Relaxed structures from a DFT study of these cases:
- H2 adsorbed on amorphous Al2O3 with 7.2 OH per nm², carrying the product of O-H* + Ru(tmm)(CO)3 → O-Ru(CO)3(tmm·H)*
- the reaction Ru(CO)3(tmm·H)* + H2 → RuH(CO)3* + tmm·H2 on amorphous Al2O3 with 7.2 OH per nm², carrying the product of O-H* + Ru(tmm)(CO)3 → O-Ru(CO)3(tmm·H)*
- the reaction Ru(CO)3(tmm·H)* + H2 → Ru(CO)2(tmm·H)(H2)* + CO on amorphous Al2O3 with 7.2 OH per nm², carrying the product of O-H* + Ru(tmm)(CO)3 → O-Ru(CO)3(tmm·H)*

They can include metastable forms and reference structures, such as a clean host or a free molecule. Learned potentials proposed many of the starting structures, and made any amorphous part.

A slab (Al36C7H22O64Ru), relaxed in r2SCAN+rVV10 with the first 52 atoms held:
130
Lattice="10.3634 0 0 -0.0736 10.699 0 0 0 30" pbc="T T F"
H 0.559 4.656 6
H 9.607 0.713 6.198
H 5.632 10.403 6.731
O 0.467 5.129 6.828
O 9.748 10.666 6.761
H 9.216 6.821 7.071
O 5.081 10.394 7.52
H 5.85 3.325 7.611
H 1.074 0.032 7.696
O 8.667 6.339 7.703
O 9.895 2.857 7.856
O 7.309 9.059 7.923
O 7.394 1.112 8.008
O 5.21 2.731 8.013
O 2.407 3.369 8.13
Al 9.449 4.684 8.081
Al 1.776 5.05 8.104
O 2.843 6.349 8.106
Al 8.641 10.293 8.097
O 1.708 0.529 8.281
Al 1.059 2.227 8.485
Al 5.694 1.061 8.626
O 7.882 4.029 8.639
O 9.609 8.793 8.656
Al 8.473 2.212 8.85
Al 5.698 9.097 8.78
Al 8.071 7.672 8.858
O 3.776 9.044 9.201
Al 3.864 3.176 9.336
O 0.419 4.942 9.326
O 9.387 0.712 9.424
Al 3.141 7.388 9.432
O 4.031 1.361 9.509
O 6.329 7.542 9.528
Al 2.936 10.63 9.5
O 5.972 10.427 9.972
Al 6.879 4.149 10.114
O 0.801 2.328 10.245
O 5.134 4.168 10.174
Al 10.305 8.272 10.16
O 1.593 7.613 10.329
O 9.011 7.104 10.36
O 7.605 2.534 10.503
O 2.728 4.054 10.619
Al 0.226 0.58 10.739
O 4.096 6.629 10.674
Al 0.954 4.024 10.782
O 1.936 10.629 10.955
O 7.274 5.504 11.122
Al 5.875 6.843 11.183
O 9.971 9.604 11.252
Al 4.009 4.947 11.604
Al 8.889 5.942 11.701
Al 5.954 10.142 11.666
O 10.072 4.566 11.981
Al 8.07 1.774 12.058
Al 1.944 7.257 12.069
O 9.823 1.382 12.214
O 6.327 8.406 12.178
O 7.284 0.295 12.441
O 4.456 10.588 12.536
O 2.447 5.642 12.561
O 5.229 5.936 12.613
O 0.224 7.447 12.681
O 4.478 3.545 12.785
Al 2.574 10.367 12.752
Al 10.026 9.156 12.884
O 2.724 8.5 13.008
O 7.551 2.998 13.194
O 2.27 1.431 13.314
O 8.623 5.948 13.515
O 0.836 10.204 13.585
Al 0.411 1.221 13.72
Al 3.445 2.585 13.841
Al 5.963 3.282 13.784
Al 9.737 4.421 13.837
Al 7.009 8.538 13.83
O 8.771 8.667 14.001
Al 4.995 0.11 14.264
Al 2.273 5.364 14.297
Al 5.117 6.13 14.305
O 0.299 2.938 14.389
Al 9.948 7.097 14.491
O 4.994 1.872 14.558
O 0.571 5.591 14.592
H 1.245 3.26 14.719
O 2.611 3.759 14.816
O 6.47 7.15 14.777
O 6.444 9.992 14.756
O 9.403 0.917 14.95
O 6.031 4.699 14.91
O 3.479 6.579 14.864
Al 2.841 8.369 14.895
O 3.499 10.012 14.865
Al 7.624 5.639 15.056
O 8.651 4.166 15.308
O 0.967 8.145 15.255
H 0.666 9.066 15.315
Al 7.995 0.007 15.519
Al 9.097 2.522 15.823
O 8.816 6.76 15.951
O 7.478 1.616 16.22
H 6.593 1.971 16.324
H 8.506 7.608 16.326
O 2.192 1.293 16.406
O 3.23 8.276 16.742
O 8.272 9.503 16.736
C 2.527 0.363 16.969
H 5.837 8.101 17.008
H 3.053 7.386 17.06
O 9.944 2.481 17.327
H 1.121 5.824 17.28
H 8.807 9.757 17.489
H 0.045 3.269 17.608
H 5.757 10.403 17.611
H 1.647 5.55 17.734
C 5.662 7.789 18.034
H 5.124 6.841 18.052
Ru 2.918 9.69 18.264
H 6.643 7.627 18.495
C 1.16 8.99 18.519
C 5.145 10.197 18.48
O 0.11 8.599 18.738
C 4.987 8.846 18.846
H 5.195 0.281 19.229
C 2.706 0.245 19.612
C 4.042 8.484 19.834
H 3.839 7.429 19.975
O 2.524 1.007 20.446
H 3.917 9.089 20.724

A slab (Al36C7H22O64Ru), relaxed in r2SCAN+rVV10 with the first 52 atoms held:
130
Lattice="10.3634 0 0 -0.0736 10.699 0 0 0 30" pbc="T T F"
H 0.559 4.656 6
H 9.607 0.713 6.198
H 5.632 10.403 6.731
O 0.467 5.129 6.828
O 9.748 10.666 6.761
H 9.216 6.821 7.071
O 5.081 10.394 7.52
H 5.85 3.325 7.611
H 1.074 0.032 7.696
O 8.667 6.339 7.703
O 9.895 2.857 7.856
O 7.309 9.059 7.923
O 7.394 1.112 8.008
O 5.21 2.731 8.013
O 2.407 3.369 8.13
Al 9.449 4.684 8.081
Al 1.776 5.05 8.104
O 2.843 6.349 8.106
Al 8.641 10.293 8.097
O 1.708 0.529 8.281
Al 1.059 2.227 8.485
Al 5.694 1.061 8.626
O 7.882 4.029 8.639
O 9.609 8.793 8.656
Al 8.473 2.212 8.85
Al 5.698 9.097 8.78
Al 8.071 7.672 8.858
O 3.776 9.044 9.201
Al 3.864 3.176 9.336
O 0.419 4.942 9.326
O 9.387 0.712 9.424
Al 3.141 7.388 9.432
O 4.031 1.361 9.509
O 6.329 7.542 9.528
Al 2.936 10.63 9.5
O 5.972 10.427 9.972
Al 6.879 4.149 10.114
O 0.801 2.328 10.245
O 5.134 4.168 10.174
Al 10.305 8.272 10.16
O 1.593 7.613 10.329
O 9.011 7.104 10.36
O 7.605 2.534 10.503
O 2.728 4.054 10.619
Al 0.226 0.58 10.739
O 4.096 6.629 10.674
Al 0.954 4.024 10.782
O 1.936 10.629 10.955
O 7.274 5.504 11.122
Al 5.875 6.843 11.183
O 9.971 9.604 11.252
Al 4.009 4.947 11.604
Al 8.889 5.942 11.702
Al 5.956 10.142 11.665
O 10.074 4.569 11.982
Al 8.069 1.774 12.058
Al 1.942 7.257 12.068
O 9.822 1.383 12.213
O 6.327 8.405 12.178
O 7.287 0.293 12.442
O 4.458 10.59 12.533
O 2.447 5.643 12.561
O 5.229 5.936 12.612
O 0.225 7.451 12.686
O 4.477 3.547 12.787
Al 2.576 10.367 12.759
Al 10.022 9.159 12.884
O 2.727 8.498 13.005
O 7.547 2.996 13.194
O 2.267 1.434 13.311
O 8.625 5.952 13.515
O 0.834 10.205 13.586
Al 0.41 1.224 13.719
Al 3.442 2.586 13.841
Al 5.961 3.28 13.788
Al 9.741 4.428 13.838
Al 7.009 8.54 13.83
O 8.77 8.674 14.005
Al 4.993 0.113 14.261
Al 2.273 5.364 14.297
Al 5.118 6.128 14.304
O 0.298 2.941 14.388
Al 9.954 7.102 14.5
O 4.989 1.873 14.558
O 0.574 5.594 14.596
H 1.242 3.261 14.721
O 2.612 3.76 14.819
O 6.468 7.152 14.777
O 3.485 10.022 14.848
O 6.439 9.991 14.757
O 9.402 0.921 14.949
O 6.032 4.7 14.911
O 3.481 6.577 14.864
Al 2.845 8.369 14.889
Al 7.625 5.643 15.054
O 8.651 4.17 15.305
O 0.976 8.156 15.257
H 0.684 9.083 15.274
Al 7.994 0.008 15.515
Al 9.094 2.526 15.819
O 8.814 6.764 15.95
O 7.474 1.622 16.204
H 8.504 7.61 16.33
O 2.16 1.277 16.403
H 6.597 1.972 16.367
O 3.269 8.283 16.728
O 8.27 9.516 16.743
C 2.505 0.348 16.962
H 3.173 7.38 17.041
H 5.852 8.119 17.023
O 9.931 2.491 17.328
H 8.83 9.776 17.475
H 0.011 3.289 17.614
H 5.738 10.433 17.599
H 5.177 6.861 18.098
C 5.692 7.821 18.056
Ru 2.918 9.681 18.256
H 6.68 7.691 18.511
C 1.178 8.925 18.497
C 5.129 10.228 18.471
O 0.146 8.486 18.706
C 4.997 8.877 18.855
H 5.169 0.319 19.212
C 2.666 0.228 19.602
C 4.06 8.512 19.846
H 3.874 7.455 20.003
O 2.463 0.985 20.436
H 3.916 9.129 20.724
H 1.153 8.605 21.7
H 1.343 9.244 22.026

A slab (Al36C7H20O64Ru), relaxed in r2SCAN+rVV10 with the first 52 atoms held:
128
Lattice="10.3634 0 0 -0.0736 10.699 0 0 0 30" pbc="T T F"
H 0.559 4.656 6
H 9.607 0.713 6.198
H 5.632 10.403 6.731
O 0.467 5.129 6.828
O 9.748 10.666 6.761
H 9.216 6.821 7.071
O 5.081 10.394 7.52
H 5.85 3.325 7.611
H 1.074 0.032 7.696
O 8.667 6.339 7.703
O 9.895 2.857 7.856
O 7.309 9.059 7.923
O 7.394 1.112 8.008
O 5.21 2.731 8.013
O 2.407 3.369 8.13
Al 9.449 4.684 8.081
Al 1.776 5.05 8.104
O 2.843 6.349 8.106
Al 8.641 10.293 8.097
O 1.708 0.529 8.281
Al 1.059 2.227 8.485
Al 5.694 1.061 8.626
O 7.882 4.029 8.639
O 9.609 8.793 8.656
Al 8.473 2.212 8.85
Al 5.698 9.097 8.78
Al 8.071 7.672 8.858
O 3.776 9.044 9.201
Al 3.864 3.176 9.336
O 0.419 4.942 9.326
O 9.387 0.712 9.424
Al 3.141 7.388 9.432
O 4.031 1.361 9.509
O 6.329 7.542 9.528
Al 2.936 10.63 9.5
O 5.972 10.427 9.972
Al 6.879 4.149 10.114
O 0.801 2.328 10.245
O 5.134 4.168 10.174
Al 10.305 8.272 10.16
O 1.593 7.613 10.329
O 9.011 7.104 10.36
O 7.605 2.534 10.503
O 2.728 4.054 10.619
Al 0.226 0.58 10.739
O 4.096 6.629 10.674
Al 0.954 4.024 10.782
O 1.936 10.629 10.955
O 7.274 5.504 11.122
Al 5.875 6.843 11.183
O 9.971 9.604 11.252
Al 4.009 4.947 11.604
Al 8.889 5.942 11.701
Al 5.956 10.142 11.666
O 10.073 4.568 11.981
Al 8.07 1.775 12.058
Al 1.944 7.258 12.069
O 9.822 1.383 12.213
O 6.328 8.406 12.178
O 7.284 0.296 12.442
O 4.457 10.589 12.534
O 2.448 5.643 12.562
O 5.229 5.937 12.613
O 0.225 7.449 12.685
O 4.478 3.546 12.784
Al 2.575 10.368 12.754
Al 10.028 9.157 12.885
O 2.725 8.5 13.008
O 7.55 2.998 13.194
O 2.27 1.435 13.31
O 8.623 5.95 13.515
O 0.838 10.207 13.583
Al 0.413 1.223 13.718
Al 3.444 2.587 13.84
Al 5.962 3.283 13.783
Al 9.738 4.425 13.838
Al 7.01 8.538 13.829
O 8.771 8.671 14.004
Al 4.996 0.111 14.262
Al 2.272 5.365 14.298
Al 5.116 6.131 14.305
O 0.299 2.94 14.388
Al 9.949 7.098 14.497
O 4.994 1.873 14.558
O 0.572 5.592 14.595
H 1.243 3.261 14.72
O 2.614 3.761 14.817
O 6.469 7.151 14.777
O 6.443 9.991 14.756
O 9.405 0.918 14.947
O 6.03 4.7 14.91
O 3.479 6.581 14.867
Al 2.839 8.372 14.893
O 3.494 10.019 14.858
Al 7.624 5.64 15.055
O 8.65 4.167 15.307
O 0.969 8.149 15.258
H 0.662 9.066 15.334
Al 7.997 0.006 15.514
Al 9.095 2.522 15.82
O 8.812 6.761 15.95
O 7.475 1.614 16.212
H 6.588 1.967 16.309
H 8.502 7.609 16.327
O 2.173 1.292 16.381
O 3.243 8.291 16.739
O 8.279 9.507 16.735
C 2.523 0.37 16.946
H 5.842 8.109 17.006
H 3.116 7.395 17.062
O 9.94 2.476 17.324
H 8.809 9.769 17.489
H 0.013 3.273 17.622
H 5.758 10.425 17.565
C 5.68 7.818 18.04
H 5.148 6.867 18.087
Ru 2.932 9.714 18.253
C 5.155 10.234 18.444
H 6.667 7.672 18.493
C 1.178 9.01 18.525
O 0.13 8.618 18.753
C 5.007 8.888 18.837
H 5.212 0.331 19.179
C 2.72 0.283 19.588
C 4.073 8.541 19.84
H 3.876 7.487 20.003
O 2.54 1.055 20.412
H 3.951 9.163 20.718

A slab (Al36C3H14O64Ru), relaxed in r2SCAN+rVV10 with the first 52 atoms held:
118
Lattice="10.3634 0 0 -0.0736 10.699 0 0 0 30" pbc="T T F"
H 0.559 4.656 6
H 9.607 0.713 6.198
H 5.632 10.403 6.731
O 0.467 5.129 6.828
O 9.748 10.666 6.761
H 9.216 6.821 7.071
O 5.081 10.394 7.52
H 5.85 3.325 7.611
H 1.074 0.032 7.696
O 8.667 6.339 7.703
O 9.895 2.857 7.856
O 7.309 9.059 7.923
O 7.394 1.112 8.008
O 5.21 2.731 8.013
O 2.407 3.369 8.13
Al 9.449 4.684 8.081
Al 1.776 5.05 8.104
O 2.843 6.349 8.106
Al 8.641 10.293 8.097
O 1.708 0.529 8.281
Al 1.059 2.227 8.485
Al 5.694 1.061 8.626
O 7.882 4.029 8.639
O 9.609 8.793 8.656
Al 8.473 2.212 8.85
Al 5.698 9.097 8.78
Al 8.071 7.672 8.858
O 3.776 9.044 9.201
Al 3.864 3.176 9.336
O 0.419 4.942 9.326
O 9.387 0.712 9.424
Al 3.141 7.388 9.432
O 4.031 1.361 9.509
O 6.329 7.542 9.528
Al 2.936 10.63 9.5
O 5.972 10.427 9.972
Al 6.879 4.149 10.114
O 0.801 2.328 10.245
O 5.134 4.168 10.174
Al 10.305 8.272 10.16
O 1.593 7.613 10.329
O 9.011 7.104 10.36
O 7.605 2.534 10.503
O 2.728 4.054 10.619
Al 0.226 0.58 10.739
O 4.096 6.629 10.674
Al 0.954 4.024 10.782
O 1.936 10.629 10.955
O 7.274 5.504 11.122
Al 5.875 6.843 11.183
O 9.971 9.604 11.252
Al 4.009 4.947 11.604
Al 8.889 5.938 11.7
Al 5.953 10.142 11.67
O 10.072 4.564 11.978
Al 8.074 1.776 12.057
Al 1.945 7.261 12.067
O 9.828 1.385 12.208
O 6.331 8.405 12.181
O 7.284 0.301 12.431
O 2.45 5.648 12.558
O 5.224 5.941 12.617
O 4.454 10.574 12.558
O 0.225 7.447 12.683
Al 2.569 10.373 12.727
O 4.493 3.538 12.777
Al 10.033 9.157 12.889
O 2.719 8.511 13.008
O 7.564 3.003 13.194
O 2.288 1.424 13.327
O 8.623 5.941 13.515
O 0.85 10.207 13.57
Al 0.42 1.22 13.711
Al 3.462 2.585 13.839
Al 5.973 3.274 13.79
Al 9.734 4.409 13.835
Al 7.01 8.531 13.837
O 8.774 8.671 14.01
Al 5.006 0.097 14.289
Al 2.276 5.373 14.294
Al 5.118 6.133 14.313
O 0.315 2.937 14.378
Al 9.937 7.081 14.482
O 5.002 1.864 14.558
O 0.572 5.582 14.585
H 1.259 3.265 14.701
O 2.629 3.77 14.8
O 6.476 7.144 14.783
O 6.471 9.995 14.753
O 9.41 0.92 14.923
O 6.03 4.695 14.909
O 3.476 6.604 14.862
Al 2.83 8.368 14.88
O 3.548 9.969 14.941
Al 7.623 5.628 15.062
O 8.653 4.148 15.31
O 0.956 8.121 15.255
H 0.611 8.992 15.498
Al 7.965 10.668 15.518
Al 9.114 2.506 15.826
O 8.821 6.743 15.947
O 7.532 1.564 16.266
H 8.519 7.591 16.331
O 2.405 1.549 16.544
H 6.659 1.892 16.484
O 8.451 9.465 16.697
O 2.986 8.245 16.856
C 2.679 0.616 17.137
H 2.262 7.647 17.075
O 10.005 2.475 17.306
H 0.141 3.258 17.539
H 4.523 10.117 17.512
H 8.528 9.745 17.609
Ru 3.041 9.837 18.11
C 1.177 9.523 18.825
O 0.126 9.517 19.253
C 3.597 0.301 19.494
O 3.928 0.99 20.344

A slab (Al36C3H14O64Ru), relaxed in r2SCAN+rVV10 with the first 52 atoms held:
118
Lattice="10.3634 0 0 -0.0736 10.699 0 0 0 30" pbc="T T F"
H 0.559 4.656 6
H 9.607 0.713 6.198
H 5.632 10.403 6.731
O 0.467 5.129 6.828
O 9.748 10.666 6.761
H 9.216 6.821 7.071
O 5.081 10.394 7.52
H 5.85 3.325 7.611
H 1.074 0.032 7.696
O 8.667 6.339 7.703
O 9.895 2.857 7.856
O 7.309 9.059 7.923
O 7.394 1.112 8.008
O 5.21 2.731 8.013
O 2.407 3.369 8.13
Al 9.449 4.684 8.081
Al 1.776 5.05 8.104
O 2.843 6.349 8.106
Al 8.641 10.293 8.097
O 1.708 0.529 8.281
Al 1.059 2.227 8.485
Al 5.694 1.061 8.626
O 7.882 4.029 8.639
O 9.609 8.793 8.656
Al 8.473 2.212 8.85
Al 5.698 9.097 8.78
Al 8.071 7.672 8.858
O 3.776 9.044 9.201
Al 3.864 3.176 9.336
O 0.419 4.942 9.326
O 9.387 0.712 9.424
Al 3.141 7.388 9.432
O 4.031 1.361 9.509
O 6.329 7.542 9.528
Al 2.936 10.63 9.5
O 5.972 10.427 9.972
Al 6.879 4.149 10.114
O 0.801 2.328 10.245
O 5.134 4.168 10.174
Al 10.305 8.272 10.16
O 1.593 7.613 10.329
O 9.011 7.104 10.36
O 7.605 2.534 10.503
O 2.728 4.054 10.619
Al 0.226 0.58 10.739
O 4.096 6.629 10.674
Al 0.954 4.024 10.782
O 1.936 10.629 10.955
O 7.274 5.504 11.122
Al 5.875 6.843 11.183
O 9.971 9.604 11.252
Al 4.009 4.947 11.604
Al 8.883 5.928 11.692
Al 5.937 10.138 11.671
O 10.064 4.557 11.961
Al 8.072 1.788 12.06
Al 1.981 7.271 12.081
O 9.818 1.365 12.213
O 6.334 8.412 12.181
O 7.209 0.36 12.444
O 2.468 5.651 12.571
O 5.233 5.946 12.608
O 4.43 10.538 12.582
O 0.275 7.462 12.703
Al 2.547 10.386 12.7
O 4.509 3.55 12.779
Al 10.045 9.158 12.895
O 2.746 8.525 13.058
O 7.603 3.039 13.19
O 2.299 1.414 13.337
O 8.624 5.938 13.501
O 0.869 10.204 13.554
Al 0.406 1.198 13.725
Al 3.473 2.588 13.827
Al 6 3.274 13.798
Al 9.706 4.385 13.816
Al 7.029 8.524 13.839
O 8.785 8.635 13.974
Al 5.063 0.114 14.272
Al 2.273 5.354 14.312
Al 5.139 6.116 14.304
O 0.299 2.916 14.352
O 5.016 1.865 14.521
Al 9.957 7.067 14.456
O 0.557 5.537 14.555
H 1.234 3.245 14.69
O 6.503 9.996 14.743
O 2.621 3.74 14.808
O 6.482 7.143 14.788
O 9.399 0.906 14.949
O 6.053 4.694 14.904
O 3.508 6.565 14.872
Al 2.833 8.328 14.911
Al 7.642 5.634 15.07
O 3.619 9.985 15.051
O 8.66 4.156 15.32
O 1.013 8.039 15.265
Al 7.948 10.682 15.591
Al 9.144 2.518 15.831
O 8.847 6.763 15.935
H 0.957 7.922 16.222
O 7.549 1.61 16.277
H 8.518 7.616 16.296
O 8.271 9.426 16.749
O 3.065 8.276 16.806
H 6.85 1.882 16.873
H 3.726 7.647 17.102
O 10.127 2.546 17.247
H 5.132 9.86 17.152
Ru 3.568 10.283 17.168
C 4.202 1.357 17.337
C 1.565 10.557 17.356
O 4.618 2.409 17.522
H 8.838 9.643 17.49
H 0.055 3.4 17.565
O 0.505 10.517 17.758
C 3.743 10.13 19.012
O 3.893 9.995 20.137

A slab (Al36C7H22O64Ru), relaxed in r2SCAN+rVV10 with the first 52 atoms held:
130
Lattice="10.3634 0 0 -0.0736 10.699 0 0 0 30" pbc="T T F"
H 0.559 4.656 6
H 9.607 0.713 6.198
H 5.632 10.403 6.731
O 0.467 5.129 6.828
O 9.748 10.666 6.761
H 9.216 6.821 7.071
O 5.081 10.394 7.52
H 5.85 3.325 7.611
H 1.074 0.032 7.696
O 8.667 6.339 7.703
O 9.895 2.857 7.856
O 7.309 9.059 7.923
O 7.394 1.112 8.008
O 5.21 2.731 8.013
O 2.407 3.369 8.13
Al 9.449 4.684 8.081
Al 1.776 5.05 8.104
O 2.843 6.349 8.106
Al 8.641 10.293 8.097
O 1.708 0.529 8.281
Al 1.059 2.227 8.485
Al 5.694 1.061 8.626
O 7.882 4.029 8.639
O 9.609 8.793 8.656
Al 8.473 2.212 8.85
Al 5.698 9.097 8.78
Al 8.071 7.672 8.858
O 3.776 9.044 9.201
Al 3.864 3.176 9.336
O 0.419 4.942 9.326
O 9.387 0.712 9.424
Al 3.141 7.388 9.432
O 4.031 1.361 9.509
O 6.329 7.542 9.528
Al 2.936 10.63 9.5
O 5.972 10.427 9.972
Al 6.879 4.149 10.114
O 0.801 2.328 10.245
O 5.134 4.168 10.174
Al 10.305 8.272 10.16
O 1.593 7.613 10.329
O 9.011 7.104 10.36
O 7.605 2.534 10.503
O 2.728 4.054 10.619
Al 0.226 0.58 10.739
O 4.096 6.629 10.674
Al 0.954 4.024 10.782
O 1.936 10.629 10.955
O 7.274 5.504 11.122
Al 5.875 6.843 11.183
O 9.971 9.604 11.252
Al 4.009 4.947 11.604
Al 8.889 5.941 11.7
Al 5.954 10.143 11.666
O 10.072 4.566 11.98
Al 8.071 1.776 12.058
Al 1.945 7.257 12.068
O 9.823 1.383 12.213
O 6.328 8.406 12.177
O 7.281 0.299 12.443
O 4.456 10.587 12.536
O 2.448 5.642 12.561
O 5.229 5.938 12.614
O 0.224 7.447 12.682
O 4.48 3.546 12.785
Al 2.574 10.368 12.75
Al 10.031 9.157 12.886
O 2.723 8.5 13.009
O 7.554 3.001 13.194
O 2.273 1.434 13.311
O 8.622 5.948 13.514
O 0.842 10.207 13.581
Al 0.415 1.222 13.718
Al 3.447 2.586 13.841
Al 5.964 3.282 13.785
Al 9.735 4.419 13.835
Al 7.01 8.538 13.828
O 8.771 8.669 14.001
Al 4.997 0.11 14.263
Al 2.273 5.365 14.298
Al 5.115 6.131 14.306
O 0.3 2.938 14.39
Al 9.944 7.094 14.487
O 4.996 1.872 14.557
O 0.569 5.589 14.589
H 1.245 3.261 14.719
O 2.614 3.76 14.817
O 6.47 7.15 14.776
O 6.446 9.991 14.756
O 9.406 0.917 14.946
O 6.03 4.7 14.911
O 3.477 6.582 14.865
Al 2.835 8.373 14.894
O 3.503 10.012 14.868
Al 7.623 5.638 15.055
O 8.651 4.165 15.308
O 0.962 8.136 15.256
H 0.644 9.04 15.396
Al 8.001 0.003 15.514
Al 9.101 2.521 15.822
O 8.815 6.758 15.949
O 7.484 1.611 16.219
H 6.6 1.965 16.338
H 8.508 7.606 16.327
O 2.173 1.291 16.386
O 3.212 8.281 16.746
O 8.291 9.501 16.73
C 2.513 0.366 16.955
H 5.822 8.104 16.993
H 3.019 7.395 17.066
H 1.117 5.822 17.242
O 9.947 2.48 17.327
H 8.786 9.77 17.505
H 0.046 3.268 17.607
H 5.74 10.411 17.563
H 1.627 5.56 17.722
C 5.654 7.802 18.024
H 5.112 6.857 18.054
Ru 2.915 9.706 18.259
C 5.14 10.217 18.445
H 6.638 7.641 18.479
C 1.16 9.008 18.541
O 0.113 8.617 18.775
C 4.988 8.869 18.83
H 5.203 0.31 19.184
C 2.713 0.275 19.597
C 4.056 8.52 19.834
H 3.856 7.466 19.992
O 2.541 1.047 20.423
H 3.939 9.138 20.716

A slab (Al36C7H22O64Ru), relaxed in r2SCAN+rVV10 with the first 52 atoms held:
130
Lattice="10.3634 0 0 -0.0736 10.699 0 0 0 30" pbc="T T F"
H 0.559 4.656 6
H 9.607 0.713 6.198
H 5.632 10.403 6.731
O 0.467 5.129 6.828
O 9.748 10.666 6.761
H 9.216 6.821 7.071
O 5.081 10.394 7.52
H 5.85 3.325 7.611
H 1.074 0.032 7.696
O 8.667 6.339 7.703
O 9.895 2.857 7.856
O 7.309 9.059 7.923
O 7.394 1.112 8.008
O 5.21 2.731 8.013
O 2.407 3.369 8.13
Al 9.449 4.684 8.081
Al 1.776 5.05 8.104
O 2.843 6.349 8.106
Al 8.641 10.293 8.097
O 1.708 0.529 8.281
Al 1.059 2.227 8.485
Al 5.694 1.061 8.626
O 7.882 4.029 8.639
O 9.609 8.793 8.656
Al 8.473 2.212 8.85
Al 5.698 9.097 8.78
Al 8.071 7.672 8.858
O 3.776 9.044 9.201
Al 3.864 3.176 9.336
O 0.419 4.942 9.326
O 9.387 0.712 9.424
Al 3.141 7.388 9.432
O 4.031 1.361 9.509
O 6.329 7.542 9.528
Al 2.936 10.63 9.5
O 5.972 10.427 9.972
Al 6.879 4.149 10.114
O 0.801 2.328 10.245
O 5.134 4.168 10.174
Al 10.305 8.272 10.16
O 1.593 7.613 10.329
O 9.011 7.104 10.36
O 7.605 2.534 10.503
O 2.728 4.054 10.619
Al 0.226 0.58 10.739
O 4.096 6.629 10.674
Al 0.954 4.024 10.782
O 1.936 10.629 10.955
O 7.274 5.504 11.122
Al 5.875 6.843 11.183
O 9.971 9.604 11.252
Al 4.009 4.947 11.604
Al 8.888 5.943 11.701
Al 5.956 10.141 11.666
O 10.074 4.569 11.982
Al 8.069 1.772 12.058
Al 1.943 7.257 12.068
O 9.822 1.383 12.213
O 6.327 8.405 12.179
O 7.291 0.287 12.439
O 4.459 10.592 12.535
O 2.446 5.641 12.56
O 5.23 5.935 12.611
O 0.226 7.452 12.687
O 4.474 3.548 12.79
Al 2.577 10.366 12.758
Al 10.022 9.159 12.884
O 2.729 8.497 13.004
O 7.543 2.99 13.195
O 2.266 1.433 13.311
O 8.625 5.955 13.514
O 0.834 10.204 13.587
Al 0.41 1.223 13.719
Al 3.441 2.584 13.842
Al 5.959 3.281 13.79
Al 9.741 4.431 13.837
Al 7.009 8.542 13.83
O 8.771 8.675 14.008
Al 4.993 0.112 14.265
Al 2.273 5.361 14.296
Al 5.12 6.129 14.303
O 0.295 2.941 14.391
Al 9.955 7.104 14.501
O 4.988 1.873 14.561
O 0.574 5.595 14.597
H 1.245 3.261 14.721
O 2.604 3.754 14.821
O 6.469 7.154 14.777
O 6.442 9.995 14.759
O 9.402 0.921 14.948
O 6.032 4.701 14.911
O 3.482 6.572 14.862
Al 2.847 8.367 14.888
O 3.487 10.019 14.85
Al 7.625 5.646 15.053
O 8.648 4.172 15.3
O 0.979 8.156 15.257
H 0.686 9.083 15.272
Al 7.998 0.006 15.521
Al 9.096 2.53 15.81
O 8.815 6.764 15.95
O 7.484 1.619 16.219
H 8.512 7.611 16.334
O 2.103 1.237 16.402
H 6.605 1.971 16.366
O 3.281 8.274 16.724
O 8.285 9.512 16.743
C 2.453 0.315 16.969
H 3.202 7.367 17.03
H 5.863 8.167 17.034
O 9.932 2.519 17.324
H 8.784 9.793 17.512
H 0.047 3.309 17.574
H 5.685 10.479 17.62
H 5.206 6.89 18.098
C 5.701 7.862 18.065
Ru 2.883 9.652 18.257
H 6.688 7.751 18.527
C 1.167 8.828 18.471
C 5.078 10.253 18.489
O 0.157 8.334 18.655
H 9.613 0.847 18.885
C 4.977 8.897 18.864
H 5.094 0.339 19.234
H 9.499 0.288 19.371
C 2.583 0.176 19.613
C 4.043 8.503 19.849
H 3.886 7.441 19.998
O 2.353 0.917 20.453
H 3.883 9.111 20.731
